Relaxed structures: Pnnm CaCl2(010) on I-42m Cu2ZnGeSe4(101)

4 cells of CaCl2(010) on 3 of Cu2ZnGeSe4(101), with [102] along [1-3-1]; the film is strained by +0.7% and +0.3% in the plane and −0.6% along its normal. The learned potential PET-MAD placed the film on the substrate, for up to three pairs of terminations. DFT then relaxed up to 6 Å on each side of the interface, with the rest of the substrate held and the rest of the film rigid, and the same atoms of each slab alone.

The interface (24 Ca, 48 Cl, 30 Cu, 15 Ge, 60 Se and 15 Zn atoms), relaxed in r2SCAN+rVV10:
192
Lattice="8.3422 6.2238 0 -8.3422 6.2238 0 0 0 57.6" pbc="T T F"
Se -4.394 5.478 7.032
Se 1.168 5.478 7.032
Se 6.729 5.478 7.032
Se -1.32 3.115 8.037
Se -4.101 9.339 8.037
Se 1.46 9.339 8.037
Ge -5.155 7.252 8.152
Ge 0.407 7.252 8.152
Ge 5.968 7.252 8.152
Cu -2.793 4.892 8.755
Cu 2.768 4.892 8.755
Cu -0.012 11.116 8.755
Se -7.036 6.81 9.483
Se -1.474 6.81 9.483
Se 4.087 6.81 9.483
Zn -0.004 2.623 10.06
Zn -2.785 8.846 10.06
Zn 2.777 8.846 10.06
Se -4.108 4.463 10.722
Se 1.454 4.463 10.722
Se -1.327 10.687 10.722
Cu -5.576 6.267 11.319
Cu -0.015 6.267 11.319
Cu 5.547 6.267 11.319
Se -1.405 1.877 11.985
Se -4.186 8.101 11.985
Se 1.376 8.101 11.985
Ge -2.781 3.751 12.583
Ge 2.781 3.751 12.583
Ge 0 9.975 12.583
Se -6.979 5.648 13.159
Se -1.417 5.648 13.159
Se 4.144 5.648 13.159
Cu 0 1.26 13.826
Cu -2.781 7.484 13.826
Cu 2.781 7.484 13.826
Se 1.417 3.072 14.445
Se -1.364 9.296 14.445
Se 4.198 9.296 14.445
Zn -5.561 4.993 15.07
Zn 0 4.993 15.07
Zn 5.561 4.993 15.07
Se -4.144 6.914 15.695
Se 1.417 6.914 15.695
Se 6.979 6.914 15.695
Cu -2.781 2.502 16.314
Cu 2.781 2.502 16.314
Cu 0 8.726 16.314
Se -1.417 4.339 16.981
Se 4.144 4.339 16.981
Se 1.364 10.562 16.981
Ge 0 0.012 17.558
Ge -2.781 6.235 17.558
Ge 2.781 6.236 17.558
Se 1.363 1.909 18.135
Se -1.417 8.132 18.135
Se 4.144 8.132 18.135
Cu 0 3.745 18.802
Cu -2.781 9.969 18.802
Cu 2.781 9.969 18.802
Se -4.144 5.557 19.421
Se 1.417 5.557 19.421
Se 6.979 5.557 19.421
Zn -5.562 7.478 20.046
Zn 0 7.478 20.046
Zn 5.561 7.478 20.046
Se -1.363 3.175 20.671
Se 4.198 3.175 20.671
Se 1.417 9.399 20.671
Cu -2.781 4.987 21.29
Cu 2.781 4.987 21.29
Cu 0 11.211 21.29
Se -6.979 6.824 21.957
Se -1.417 6.823 21.957
Se 4.144 6.824 21.957
Ge 0 2.497 22.534
Ge -2.781 8.72 22.534
Ge 2.781 8.72 22.534
Se -4.198 4.393 23.11
Se 1.363 4.393 23.11
Se -1.417 10.617 23.11
Cu -5.561 6.23 23.777
Cu 0 6.23 23.777
Cu 5.561 6.23 23.777
Se -1.363 1.818 24.396
Se -4.144 8.042 24.396
Se 1.417 8.042 24.396
Zn -2.781 3.739 25.021
Zn 2.781 3.739 25.021
Zn 0 9.963 25.021
Se -6.925 5.66 25.646
Se -1.363 5.66 25.646
Se 4.198 5.66 25.646
Cu -0.076 1.194 26.335
Cu 2.713 7.41 26.349
Cu -2.781 7.473 26.274
Se 1.335 3.049 26.884
Se 4.16 9.238 26.918
Se -1.362 9.277 26.944
Ge -5.531 4.919 27.448
Ge -0.04 4.9 27.498
Ge 5.623 4.939 27.455
Se -4.265 6.879 28.039
Se 1.199 6.903 28.131
Se 6.888 6.866 28.207
Cu 2.666 2.458 28.741
Cu -0.157 8.74 28.949
Cu -3.081 2.352 28.954
Se 4.168 4.273 29.207
Se -1.517 4.264 29.298
Se 1.501 10.476 29.327
Zn 3.194 6.457 29.399
Zn -2.634 6.407 29.767
Zn -8.021 6.348 29.875
Cu 3.364 9.93 30.617
Se 1.604 1.914 30.774
Cu 0.126 3.645 30.798
Se -1.456 8.136 30.859
Se 4.212 7.838 31.019
Cu -3.038 9.77 31.141
Cl -4.043 5.461 31.86
Cl -0.245 11.507 32.072
Cl 0.162 5.144 32.521
Cl 4.238 4.738 32.778
Ca -6.304 6.655 33.19
Ca 2.252 6.621 33.301
Ca 6.148 6.649 33.301
Ca -1.941 6.736 33.329
Cl -0.047 1.837 34.318
Cl 0.189 8.164 34.297
Cl -4.176 7.924 34.41
Cl 4.203 8.061 34.509
Cl -6.208 4.934 35.303
Cl -2.059 4.989 35.418
Cl 6.357 5.041 35.502
Cl 2.119 5.089 35.559
Ca 4.219 3.583 36.445
Ca -4.131 3.601 36.536
Ca 0.042 3.565 36.469
Ca 0.063 9.79 36.497
Cl -2.039 2.16 37.553
Cl 2.132 2.16 37.553
Cl -2.039 8.384 37.553
Cl 2.132 8.384 37.553
Cl -4.125 5.272 38.623
Cl 0.046 5.272 38.623
Cl 4.217 5.272 38.623
Cl 0.046 11.496 38.623
Ca -6.21 6.69 39.696
Ca -2.039 6.69 39.696
Ca 2.132 6.69 39.696
Ca 6.303 6.69 39.696
Cl 0.046 1.884 40.768
Cl -4.125 8.107 40.768
Cl 0.046 8.107 40.768
Cl 4.217 8.107 40.768
Cl -6.21 4.995 41.839
Cl -2.039 4.995 41.839
Cl 2.132 4.995 41.839
Cl 6.303 4.995 41.839
Ca -4.125 3.578 42.911
Ca 0.046 3.578 42.911
Ca 4.218 3.578 42.911
Ca 0.046 9.802 42.911
Cl -2.039 2.16 43.984
Cl 2.132 2.16 43.984
Cl -2.039 8.384 43.984
Cl 2.132 8.384 43.984
Cl -4.125 5.272 45.054
Cl 0.046 5.272 45.054
Cl 4.217 5.272 45.054
Cl 0.046 11.496 45.054
Ca -6.21 6.69 46.119
Ca -2.039 6.69 46.119
Ca 2.132 6.69 46.119
Ca 6.303 6.69 46.119
Cl 0.048 1.952 47.111
Cl -4.123 8.176 47.111
Cl 0.048 8.176 47.111
Cl 4.219 8.176 47.111
Cl -6.206 5.126 48.341
Cl -2.035 5.126 48.341
Cl 2.136 5.126 48.341
Cl 6.307 5.126 48.341
Ca -4.122 3.53 49.298
Ca 0.049 3.53 49.298
Ca 4.221 3.53 49.298
Ca 0.049 9.754 49.298
Cl -2.034 2.487 50.577
Cl 2.137 2.487 50.577
Cl -2.034 8.71 50.577
Cl 2.137 8.71 50.577

The strained slab of Pnnm CaCl2(010) alone (24 Ca and 48 Cl atoms), relaxed in r2SCAN+rVV10:
72
Lattice="8.3422 6.2238 0 -8.3422 6.2238 0 0 0 32" pbc="T T F"
Cl -4.13 5.586 6.737
Cl 0.04 5.585 6.735
Cl 4.21 5.589 6.732
Cl 0.04 11.814 6.734
Ca -6.215 6.638 8.001
Ca -2.046 6.639 8.001
Ca 2.124 6.639 8.002
Ca 6.296 6.638 8.002
Cl -4.131 8.24 8.949
Cl 0.039 8.241 8.948
Cl 4.21 8.239 8.948
Cl 0.04 2.012 8.95
Cl -6.218 5.064 10.19
Cl -2.048 5.066 10.191
Cl 2.124 5.065 10.19
Cl 6.294 5.064 10.19
Ca -4.134 3.574 11.18
Ca 0.038 3.575 11.179
Ca 4.208 3.574 11.18
Ca 0.038 9.799 11.18
Cl -2.047 2.157 12.244
Cl 2.124 2.157 12.244
Cl -2.047 8.381 12.244
Cl 2.124 8.381 12.244
Cl -4.133 5.269 13.315
Cl 0.039 5.269 13.315
Cl 4.21 5.269 13.315
Cl 0.039 11.493 13.315
Ca -6.218 6.686 14.387
Ca -2.047 6.686 14.387
Ca 2.124 6.686 14.387
Ca 6.295 6.686 14.387
Cl 0.039 1.88 15.46
Cl -4.133 8.104 15.46
Cl 0.039 8.104 15.46
Cl 4.21 8.104 15.46
Cl -6.218 4.992 16.53
Cl -2.047 4.992 16.53
Cl 2.124 4.992 16.53
Cl 6.295 4.992 16.53
Ca -4.132 3.574 17.603
Ca 0.039 3.574 17.603
Ca 4.21 3.574 17.603
Ca 0.039 9.798 17.603
Cl -2.047 2.157 18.676
Cl 2.124 2.157 18.676
Cl -2.047 8.381 18.676
Cl 2.124 8.381 18.676
Cl -4.133 5.269 19.746
Cl 0.039 5.269 19.746
Cl 4.21 5.269 19.746
Cl 0.039 11.493 19.746
Ca -6.218 6.686 20.811
Ca -2.047 6.686 20.811
Ca 2.124 6.686 20.811
Ca 6.295 6.686 20.811
Cl 0.04 1.949 21.802
Cl -4.131 8.172 21.802
Cl 0.04 8.172 21.802
Cl 4.211 8.172 21.802
Cl -6.214 5.122 23.033
Cl -2.043 5.122 23.033
Cl 2.128 5.122 23.033
Cl 6.3 5.122 23.033
Ca -4.129 3.526 23.99
Ca 0.042 3.526 23.99
Ca 4.213 3.526 23.99
Ca 0.042 9.75 23.99
Cl -2.042 2.483 25.268
Cl 2.129 2.483 25.268
Cl -2.042 8.707 25.268
Cl 2.129 8.707 25.268

The interface (24 Ca, 48 Cl, 30 Cu, 15 Ge, 60 Se and 15 Zn atoms), relaxed in r2SCAN+rVV10:
192
Lattice="8.3422 6.2238 0 -8.3422 6.2238 0 0 0 57.6" pbc="T T F"
Se -1.177 4.56 6.919
Se 4.385 4.56 6.919
Se 1.604 10.784 6.919
Cu -2.6 3.06 7.74
Cu 2.961 3.06 7.74
Cu 0.181 9.284 7.74
Zn -7.917 5.93 8.391
Zn -2.355 5.93 8.391
Zn 3.206 5.93 8.391
Se 1.289 1.983 8.804
Se -1.492 8.207 8.804
Se 4.07 8.207 8.804
Cu -0.365 3.893 9.068
Cu 5.196 3.893 9.068
Cu 2.415 10.116 9.068
Se -4.298 5.602 9.872
Se 1.263 5.602 9.872
Se 6.825 5.602 9.872
Ge -5.549 7.555 10.553
Ge 0.012 7.555 10.553
Ge 5.574 7.555 10.553
Se -1.42 3.213 11.124
Se 4.142 3.213 11.124
Se 1.361 9.437 11.124
Cu -2.848 5.056 11.695
Cu 2.713 5.056 11.695
Cu -0.067 11.279 11.695
Se -6.925 6.811 12.38
Se -1.363 6.811 12.38
Se 4.198 6.811 12.38
Zn 0 2.508 13.005
Zn -2.781 8.732 13.005
Zn 2.781 8.732 13.005
Se -4.144 4.429 13.63
Se 1.417 4.429 13.63
Se -1.363 10.653 13.63
Cu -5.561 6.241 14.249
Cu 0 6.241 14.249
Cu 5.561 6.241 14.249
Se -1.417 1.854 14.916
Se -4.198 8.078 14.916
Se 1.363 8.078 14.916
Ge -2.781 3.751 15.493
Ge 2.781 3.751 15.493
Ge 0 9.975 15.493
Se -6.979 5.648 16.07
Se -1.417 5.648 16.07
Se 4.144 5.648 16.07
Cu 0 1.26 16.737
Cu -2.781 7.484 16.737
Cu 2.781 7.484 16.737
Se 1.417 3.072 17.356
Se -1.364 9.296 17.356
Se 4.198 9.296 17.356
Zn -5.561 4.993 17.981
Zn 0 4.993 17.981
Zn 5.561 4.993 17.981
Se -4.144 6.914 18.605
Se 1.417 6.914 18.605
Se 6.979 6.914 18.605
Cu -2.781 2.502 19.225
Cu 2.781 2.502 19.225
Cu 0 8.726 19.225
Se -1.417 4.339 19.892
Se 4.144 4.339 19.892
Se 1.364 10.562 19.892
Ge 0 0.012 20.468
Ge -2.781 6.235 20.468
Ge 2.781 6.236 20.468
Se 1.363 1.909 21.045
Se -1.417 8.132 21.045
Se 4.144 8.132 21.045
Cu 0 3.745 21.712
Cu -2.781 9.969 21.712
Cu 2.781 9.969 21.712
Se -4.144 5.557 22.331
Se 1.417 5.557 22.331
Se 6.979 5.557 22.331
Zn -5.562 7.478 22.956
Zn 0 7.478 22.956
Zn 5.561 7.478 22.956
Se -1.363 3.175 23.581
Se 4.198 3.175 23.581
Se 1.417 9.399 23.581
Cu -2.781 4.987 24.2
Cu 2.781 4.987 24.2
Cu 0 11.211 24.2
Se -6.979 6.824 24.867
Se -1.417 6.823 24.867
Se 4.144 6.824 24.867
Ge 0 2.497 25.444
Ge -2.781 8.72 25.444
Ge 2.781 8.72 25.444
Se -4.217 4.397 26.017
Se 1.355 4.389 26.027
Se -1.415 10.608 26.034
Cu -5.591 6.234 26.723
Cu 0.003 6.248 26.696
Cu 5.512 6.186 26.761
Se -1.344 1.779 27.302
Se -4.13 8.041 27.31
Se 1.488 8.008 27.325
Zn -2.805 3.654 27.891
Zn 0.026 9.873 27.908
Zn 2.694 3.633 27.959
Se -1.505 5.677 28.449
Se -6.999 5.655 28.563
Se 4.037 5.669 28.577
Cu -2.73 7.608 29.209
Cu 0.005 1.336 29.255
Cu 2.834 7.615 29.319
Ge 5.94 5.144 29.839
Se -4 3.115 29.935
Se -1.273 9.334 29.94
Se 1.375 3.141 29.964
Ge -5.298 5.074 30.139
Ge 0.095 5.13 30.09
Se 1.03 7.131 30.806
Se -4.371 7.068 30.873
Se 6.738 6.944 31.003
Cl -1.131 4.587 32.101
Cl 2.048 10.53 32.096
Cl 3.12 4.512 32.656
Ca -3.355 6.061 33.407
Cl -1.418 10.399 33.403
Ca -7.841 6.03 33.491
Ca 1.019 5.965 33.486
Ca 5.004 6.018 33.639
Cl 2.922 7.698 34.331
Cl -1.344 1.517 34.407
Cl -5.548 7.361 34.407
Cl -1.233 7.217 34.548
Cl -3.42 4.329 35.444
Cl 0.771 4.36 35.614
Cl 0.908 10.794 35.753
Cl 4.805 4.634 35.946
Ca -1.32 9.305 36.422
Ca 2.85 2.905 36.608
Ca -1.327 2.987 36.673
Ca 2.851 9.165 36.653
Cl 0.763 1.551 37.669
Cl -3.408 7.775 37.669
Cl 0.763 7.775 37.669
Cl 4.934 7.775 37.669
Cl -5.494 4.663 38.739
Cl -1.323 4.663 38.739
Cl 2.849 4.663 38.739
Cl -1.323 10.887 38.739
Ca -7.579 6.081 39.812
Ca -3.408 6.081 39.812
Ca 0.763 6.081 39.812
Ca 4.934 6.081 39.812
Cl -1.323 1.275 40.885
Cl -5.494 7.498 40.885
Cl -1.322 7.498 40.885
Cl 2.849 7.498 40.885
Cl -3.408 4.386 41.955
Cl 0.763 4.386 41.955
Cl 4.934 4.386 41.955
Cl 0.763 10.61 41.955
Ca -1.322 2.969 43.028
Ca 2.849 2.969 43.028
Ca -1.322 9.193 43.028
Ca 2.849 9.193 43.028
Cl 0.763 1.551 44.101
Cl -3.408 7.775 44.101
Cl 0.763 7.775 44.101
Cl 4.934 7.775 44.101
Cl -5.494 4.663 45.171
Cl -1.323 4.663 45.171
Cl 2.849 4.663 45.171
Cl -1.323 10.887 45.171
Ca -7.579 6.081 46.236
Ca -3.408 6.081 46.236
Ca 0.763 6.081 46.236
Ca 4.934 6.081 46.236
Cl -1.321 1.343 47.227
Cl -5.492 7.567 47.227
Cl -1.321 7.567 47.227
Cl 2.85 7.567 47.227
Cl -3.404 4.517 48.458
Cl 0.767 4.517 48.458
Cl 4.938 4.517 48.458
Cl 0.767 10.741 48.458
Ca -1.319 2.921 49.415
Ca 2.852 2.921 49.415
Ca -1.32 9.145 49.415
Ca 2.852 9.145 49.415
Cl 0.768 1.878 50.693
Cl -3.403 8.101 50.693
Cl 0.768 8.101 50.693
Cl 4.939 8.101 50.693
